Relaxed surfaces of Y4AgS2 (Cmcm)

Miller indices refer to the conventional cell with roughly a = 3.9 Å, b = 12.8 Å, c = 13.7 Å. A slab's termination, or an adsorbate's site, needn't be the most stable one. Unless it was free, the lattice is the bulk crystal's, which may come from another functional.

A (130) slab (8 Ag, 16 S and 32 Y atoms), relaxed in r2SCAN:
56
Lattice="8.6894 0 0 0 13.6564 0 0 0 25.8941" pbc="T T F"
Ag 8.396 10.242 7.795
Y 2.673 10.242 7.947
S 3.36 7.606 8.155
S 3.36 12.878 8.155
Y 5.966 8.43 8.302
Y 5.966 12.055 8.302
S 6.894 0.908 8.707
S 6.894 5.92 8.707
Y 0.775 6.906 8.761
Y 0.775 13.578 8.761
Y 4.266 1.561 9.255
Y 4.266 5.267 9.255
Ag 1.882 3.414 9.513
Y 7.588 3.414 9.657
Y 0.107 10.242 10.601
Ag 5.762 10.242 10.572
Y 3.374 8.439 10.953
Y 3.374 12.045 10.953
S 0.742 7.655 11.301
S 0.742 12.83 11.301
Y 6.8 6.837 11.454
Y 6.8 13.648 11.454
S 4.227 0.828 11.828
S 4.227 6.001 11.828
Y 1.626 1.631 11.974
Y 1.626 5.197 11.974
Y 4.973 3.414 12.375
Ag 7.927 3.414 12.539
Ag 3.093 10.242 13.355
Y 6.046 10.242 13.519
Y 0.704 8.459 13.92
Y 0.704 12.025 13.92
S 6.792 7.656 14.066
S 6.792 12.829 14.066
Y 4.219 0.009 14.441
Y 4.219 6.82 14.441
S 1.588 0.827 14.594
S 1.588 6.002 14.594
Y 7.645 1.611 14.941
Y 7.645 5.217 14.941
Y 2.223 3.414 15.293
Ag 5.257 3.414 15.322
Y 3.432 10.242 16.237
Ag 0.448 10.242 16.382
Y 6.753 8.389 16.639
Y 6.753 12.095 16.639
Y 1.555 0.078 17.133
Y 1.555 6.75 17.133
S 4.126 7.736 17.187
S 4.126 12.748 17.187
Y 5.053 1.601 17.593
Y 5.053 5.227 17.593
S 7.659 0.778 17.739
S 7.659 6.05 17.739
Y 8.347 3.414 17.947
Ag 2.623 3.414 18.099

A (023) slab (12 Ag, 24 S and 48 Y atoms), relaxed in r2SCAN:
84
Lattice="3.9089 0 0 0 47.1865 0 0 0 26.4361" pbc="T T F"
Y 1.954 46.316 8.045
Y 0 23.167 8.088
Y 0 42.992 8.109
Y 1.954 26.315 8.186
Y 0 2.528 8.283
Y 1.954 30.339 8.757
S 0 32.265 8.819
Y 0 6.55 8.89
S 1.954 8.455 8.995
S 0 20.782 9.274
Ag 0 28.121 9.443
Ag 1.954 4.3 9.512
S 0 36.071 9.526
S 1.954 44.106 9.555
S 0 0.179 9.672
S 1.954 12.192 9.737
S 1.954 24.037 9.696
Y 1.954 34.031 9.654
Ag 0 40.307 9.708
Y 0 10.2 9.896
Y 1.954 37.975 10.06
Y 0 13.995 10.286
Ag 1.954 16.331 10.256
Y 0 18.575 10.904
Y 1.954 21.683 11.009
Y 0 45.101 11.142
Y 1.954 41.92 11.181
Y 0 25.077 11.278
Y 1.954 1.163 11.357
Y 1.954 28.35 11.687
Y 0 31.516 11.673
Y 0 4.464 11.757
Y 1.954 7.66 11.831
Y 0 35.557 12.286
Y 1.954 11.824 12.554
S 1.954 37.439 12.658
S 0 13.738 12.941
Ag 1.954 33.371 12.948
S 1.954 25.969 13.011
S 0 2.076 13.075
Ag 0 9.557 13.095
Y 1.954 15.689 13.218
Y 0 39.282 13.218
Ag 0 21.82 13.341
S 1.954 5.408 13.425
S 0 29.301 13.361
S 0 17.639 13.495
Ag 1.954 45.193 13.488
S 1.954 41.125 13.778
Y 1.954 19.554 13.882
Y 0 43.006 14.151
Y 1.954 23.717 14.605
Y 1.954 3.027 14.749
Y 0 26.913 14.679
Y 0 47.048 14.763
Y 1.954 30.214 15.08
Y 0 6.3 15.158
Y 0 33.463 15.294
Y 1.954 36.644 15.255
Y 1.954 9.694 15.428
Y 0 12.802 15.532
Y 0 17.382 16.15
Ag 1.954 15.046 16.18
Y 1.954 40.589 16.376
Y 0 21.178 16.541
S 1.954 7.34 16.74
S 1.954 19.185 16.699
Ag 0 38.257 16.728
S 0 31.198 16.764
Y 1.954 44.532 16.783
Ag 1.954 27.077 16.925
S 1.954 34.458 16.881
S 0 42.492 16.91
Ag 0 3.256 16.993
S 0 10.595 17.162
S 1.954 22.923 17.441
Y 0 24.827 17.547
S 0 46.299 17.618
Y 1.954 1.039 17.679
Y 1.954 5.063 18.25
Y 0 28.849 18.153
Y 0 8.21 18.348
Y 0 35.572 18.327
Y 1.954 32.248 18.391

A (011) slab (6 Ag, 12 S and 24 Y atoms), relaxed in r2SCAN:
42
Lattice="3.9089 0 0 0 18.7352 0 0 0 30.4796" pbc="T T F"
Y 0 1.393 8.077
S 0 17.579 8.757
Y 0 5.175 9.137
Ag 1.954 2.926 9.432
S 1.954 7.009 9.599
Y 0 15.194 9.864
Y 1.954 18.148 10.706
Y 0 8.503 10.846
S 1.954 10.447 11.114
Y 0 2.57 11.643
Y 0 12.181 11.908
Ag 1.954 14.576 11.905
Y 1.954 5.678 12.22
S 0 0.02 12.517
S 1.954 3.199 13.436
Y 0 16.213 13.517
Y 1.954 9.572 13.759
Ag 0 7.244 13.85
Y 1.954 0.646 14.333
S 0 11.389 14.482
Y 0 3.804 15.24
Y 1.954 13.171 15.24
S 0 14.953 15.997
Y 1.954 6.961 16.147
Ag 0 0.363 16.629
Y 1.954 16.77 16.721
S 1.954 4.408 17.044
Y 0 10.13 16.962
S 0 7.588 17.962
Y 1.954 1.929 18.26
Ag 1.954 11.766 18.575
Y 0 14.161 18.572
Y 0 5.037 18.837
S 1.954 15.895 19.366
Y 0 17.839 19.634
Y 1.954 8.194 19.774
Y 0 11.149 20.616
S 1.954 0.599 20.881
Ag 1.954 4.682 21.048
Y 0 2.432 21.342
S 0 8.763 21.723
Y 0 6.214 22.402

A (012) slab (8 Ag, 16 S and 32 Y atoms), relaxed in r2SCAN:
56
Lattice="3.9089 0 0 0 29.0608 0 0 0 27.4281" pbc="T T F"
S 0 1.294 7.797
Y 1.954 9.105 8.913
S 0 14.996 8.872
Y 1.954 13.102 9.016
Y 0 5.867 9.082
S 0 18.772 9.144
Y 1.954 2.454 9.162
Ag 0 22.846 9.197
Y 1.954 20.626 9.446
Y 0 28.297 9.406
Y 1.954 16.823 9.542
Y 1.954 24.999 9.66
Ag 0 10.986 9.962
S 1.954 6.971 10.614
S 0 3.677 10.725
Ag 1.954 28.672 11.554
Y 0 14.604 11.792
Y 0 18.715 11.975
Y 0 8.161 12.134
S 1.954 20.645 12.115
Y 1.954 11.471 12.155
Y 1.954 4.869 12.272
Y 0 22.574 12.301
S 1.954 24.528 12.336
Y 0 26.46 12.391
Y 0 1.652 12.615
Ag 1.954 16.593 12.879
S 1.954 9.273 13.737
S 0 12.614 13.692
Ag 0 5.294 14.549
Y 1.954 20.235 14.813
Y 1.954 24.488 15.037
S 0 26.42 15.092
Y 1.954 28.374 15.127
Y 0 17.018 15.156
S 0 1.242 15.313
Y 0 10.415 15.273
Y 1.954 13.725 15.294
Y 1.954 3.172 15.454
Y 1.954 7.283 15.636
Ag 0 22.276 15.874
S 1.954 18.209 16.703
S 0 14.915 16.814
Ag 1.954 10.901 17.467
Y 0 25.949 17.768
Y 0 5.063 17.886
Y 0 1.261 17.982
Y 1.954 22.651 18.023
Ag 1.954 28.102 18.231
S 1.954 3.115 18.285
Y 1.954 16.019 18.346
Y 0 19.433 18.266
Y 0 8.785 18.412
Y 0 12.781 18.515
S 1.954 6.891 18.556
S 1.954 20.593 19.631
